Relaxed surfaces of AlRhZn3Ni2Au2 (I4mm)

Miller indices refer to the conventional cell with roughly a = 3.0 Å, c = 27.2 Å. A slab's termination, or an adsorbate's site, needn't be the most stable one. Unless it was free, the lattice is the bulk crystal's, which may come from another functional.

A (001) slab (1 Al, 2 Au, 2 Ni, 1 Rh and 3 Zn atoms), relaxed in r2SCAN with the first 5 atoms held:
9
Lattice="2.9903 0 0 0 2.9903 0 0 0 25.8615" pbc="T T F"
Au 0 0 5.838
Zn 1.495 1.495 7.452
Ni 0 0 8.875
Al 1.495 1.495 10.24
Rh 0 0 11.651
Zn 1.495 1.495 13.207
Ni 0 0 14.52
Zn 1.495 1.495 15.92
Au 0 0 17.538

A (001) slab with H added as an adsorbate (5 Al, 10 Au, 1 H, 10 Ni, 5 Rh and 15 Zn atoms), relaxed in r2SCAN with the first 25 atoms held:
46
Lattice="2.9903 5.9807 0 -5.9807 2.9903 0 0 0 25.8615" pbc="T T F"
Au 0 0 5.838
Au -2.99 2.99 5.838
Au 0 2.99 5.838
Au -2.99 5.981 5.838
Au 0 5.981 5.838
Zn -1.495 1.495 7.452
Zn -4.486 4.486 7.452
Zn -1.495 4.486 7.452
Zn 1.495 4.486 7.452
Zn -1.495 7.476 7.452
Ni 0 0 8.875
Ni -2.99 2.99 8.875
Ni 0 2.99 8.875
Ni -2.99 5.981 8.875
Ni 0 5.981 8.875
Al -1.495 1.495 10.24
Al -4.486 4.486 10.24
Al -1.495 4.486 10.24
Al 1.495 4.486 10.24
Al -1.495 7.476 10.24
Rh 0 0 11.651
Rh -2.99 2.99 11.651
Rh 0 2.99 11.651
Rh -2.99 5.981 11.651
Rh 0 5.981 11.651
Zn -1.491 1.501 13.204
Zn -4.487 4.491 13.199
Zn -1.495 4.486 13.212
Zn 1.497 4.48 13.199
Zn -1.499 7.47 13.204
Ni 0 0 14.518
Ni -3.003 2.983 14.504
Ni -0.004 2.995 14.541
Ni -2.986 5.976 14.541
Ni 0.013 5.988 14.504
Zn -1.494 1.508 15.902
Zn -4.471 4.478 15.877
Zn -1.495 4.486 15.918
Zn 1.481 4.493 15.877
Zn -1.496 7.464 15.902
Au 0 0 17.49
Au -2.964 2.968 17.527
Au -0.027 6.003 17.527
Au 0.001 2.989 17.578
Au -2.992 5.982 17.578
H 1.495 2.99 18.568

A (001) slab with H added as an adsorbate (5 Al, 10 Au, 1 H, 10 Ni, 5 Rh and 15 Zn atoms), relaxed in r2SCAN with the first 25 atoms held:
46
Lattice="2.9903 5.9807 0 -5.9807 2.9903 0 0 0 25.8615" pbc="T T F"
Au 0 0 5.845
Au -2.99 2.99 5.845
Au 0 2.99 5.845
Au -2.99 5.981 5.845
Au 0 5.981 5.845
Zn -1.495 1.495 7.463
Zn -4.486 4.486 7.463
Zn -1.495 4.486 7.463
Zn 1.495 4.486 7.463
Zn -1.495 7.476 7.463
Ni 0 0 8.859
Ni -2.99 2.99 8.859
Ni 0 2.99 8.859
Ni -2.99 5.981 8.859
Ni 0 5.981 8.859
Zn -1.495 1.495 10.178
Zn -4.486 4.486 10.178
Zn -1.495 4.486 10.178
Zn 1.495 4.486 10.178
Zn -1.495 7.476 10.178
Rh 0 0 11.711
Rh -2.99 2.99 11.711
Rh 0 2.99 11.711
Rh -2.99 5.981 11.711
Rh 0 5.981 11.711
Al -1.494 1.498 13.139
Al -4.486 4.489 13.131
Al -1.495 4.486 13.147
Al 1.495 4.482 13.131
Al -1.497 7.473 13.139
Ni 0 0 14.491
Ni -3.005 2.984 14.484
Ni -0.001 2.993 14.516
Ni -2.99 5.978 14.516
Ni 0.015 5.987 14.484
Zn -1.493 1.504 15.903
Zn -4.473 4.478 15.882
Zn -1.495 4.486 15.916
Zn 1.483 4.493 15.882
Zn -1.497 7.467 15.903
Au 0 0 17.494
Au -2.959 2.971 17.525
Au -0.032 6 17.525
Au -0.007 2.988 17.575
Au -2.983 5.983 17.575
H 1.495 2.99 18.547

A (001) slab with H added as an adsorbate (5 Al, 10 Au, 1 H, 10 Ni, 5 Rh and 15 Zn atoms), relaxed in r2SCAN with the first 25 atoms held:
46
Lattice="2.9903 5.9807 0 -5.9807 2.9903 0 0 0 25.8615" pbc="T T F"
Au 0 0 5.838
Au -2.99 2.99 5.838
Au 0 2.99 5.838
Au -2.99 5.981 5.838
Au 0 5.981 5.838
Zn -1.495 1.495 7.452
Zn -4.486 4.486 7.452
Zn -1.495 4.486 7.452
Zn 1.495 4.486 7.452
Zn -1.495 7.476 7.452
Ni 0 0 8.875
Ni -2.99 2.99 8.875
Ni 0 2.99 8.875
Ni -2.99 5.981 8.875
Ni 0 5.981 8.875
Al -1.495 1.495 10.24
Al -4.486 4.486 10.24
Al -1.495 4.486 10.24
Al 1.495 4.486 10.24
Al -1.495 7.476 10.24
Rh 0 0 11.651
Rh -2.99 2.99 11.651
Rh 0 2.99 11.651
Rh -2.99 5.981 11.651
Rh 0 5.981 11.651
Zn -1.488 1.483 13.207
Zn -4.498 4.479 13.207
Zn -1.495 4.486 13.201
Zn 1.507 4.492 13.207
Zn -1.502 7.488 13.207
Ni -2.984 2.996 14.507
Ni -0.006 2.996 14.507
Ni -2.985 5.975 14.507
Ni -0.006 5.975 14.507
Ni 0 0 14.622
Zn -1.517 1.508 15.885
Zn -4.473 4.508 15.885
Zn -1.495 4.486 15.899
Zn 1.483 4.463 15.885
Zn -1.473 7.463 15.885
Au 0 0 17.488
Au -2.968 2.993 17.52
Au -0.002 3.013 17.52
Au -2.988 5.958 17.52
Au -0.023 5.978 17.52
H 0 0 19.093

A (001) slab with O added as an adsorbate (5 Al, 10 Au, 10 Ni, 1 O, 5 Rh and 15 Zn atoms), relaxed in r2SCAN with the first 25 atoms held:
46
Lattice="2.9903 5.9807 0 -5.9807 2.9903 0 0 0 25.8615" pbc="T T F"
Au 0 0 5.838
Au -2.99 2.99 5.838
Au 0 2.99 5.838
Au -2.99 5.981 5.838
Au 0 5.981 5.838
Zn -1.495 1.495 7.452
Zn -4.486 4.486 7.452
Zn -1.495 4.486 7.452
Zn 1.495 4.486 7.452
Zn -1.495 7.476 7.452
Ni 0 0 8.875
Ni -2.99 2.99 8.875
Ni 0 2.99 8.875
Ni -2.99 5.981 8.875
Ni 0 5.981 8.875
Al -1.495 1.495 10.24
Al -4.486 4.486 10.24
Al -1.495 4.486 10.24
Al 1.495 4.486 10.24
Al -1.495 7.476 10.24
Rh 0 0 11.651
Rh -2.99 2.99 11.651
Rh 0 2.99 11.651
Rh -2.99 5.981 11.651
Rh 0 5.981 11.651
Zn -1.507 1.497 13.21
Zn -4.484 4.498 13.21
Zn -1.496 4.485 13.206
Zn 1.494 4.473 13.209
Zn -1.482 7.475 13.21
Ni -5.98 2.99 14.492
Ni -2.994 3.017 14.541
Ni -0.026 2.988 14.538
Ni -2.964 5.985 14.537
Ni 0.004 5.955 14.536
Zn -1.495 1.513 15.917
Zn -4.467 4.49 15.92
Zn 1.473 4.485 15.919
Zn -1.493 7.451 15.921
Zn -1.493 4.49 15.953
Au 0.083 2.801 17.604
Au -3.17 2.897 17.59
Au -5.974 2.991 17.609
Au 0.199 6.071 17.609
Au -3.091 6.17 17.603
O -1.49 4.504 17.968

A (001) slab with O added as an adsorbate (5 Al, 10 Au, 10 Ni, 1 O, 5 Rh and 15 Zn atoms), relaxed in r2SCAN with the first 25 atoms held:
46
Lattice="2.9903 5.9807 0 -5.9807 2.9903 0 0 0 25.8615" pbc="T T F"
Au 0 0 5.845
Au -2.99 2.99 5.845
Au 0 2.99 5.845
Au -2.99 5.981 5.845
Au 0 5.981 5.845
Zn -1.495 1.495 7.463
Zn -4.486 4.486 7.463
Zn -1.495 4.486 7.463
Zn 1.495 4.486 7.463
Zn -1.495 7.476 7.463
Ni 0 0 8.859
Ni -2.99 2.99 8.859
Ni 0 2.99 8.859
Ni -2.99 5.981 8.859
Ni 0 5.981 8.859
Zn -1.495 1.495 10.178
Zn -4.486 4.486 10.178
Zn -1.495 4.486 10.178
Zn 1.495 4.486 10.178
Zn -1.495 7.476 10.178
Rh 0 0 11.711
Rh -2.99 2.99 11.711
Rh 0 2.99 11.711
Rh -2.99 5.981 11.711
Rh 0 5.981 11.711
Al -1.495 1.495 13.135
Al -4.486 4.478 13.145
Al -1.487 4.485 13.145
Al 1.487 4.486 13.145
Al -1.495 7.484 13.145
Ni -2.956 2.99 14.508
Ni -0.001 2.956 14.508
Ni -2.99 5.981 14.478
Ni 0.001 6.015 14.508
Ni 2.956 5.981 14.508
Zn -4.508 4.48 15.916
Zn -1.49 4.463 15.916
Zn 1.49 4.508 15.916
Zn -1.472 7.481 15.916
Zn -1.495 1.495 15.953
Au 0.18 3.084 17.594
Au -3.084 3.171 17.594
Au -0.18 5.887 17.594
Au -2.99 5.981 17.585
Au -2.897 8.791 17.594
O -1.495 1.495 17.973
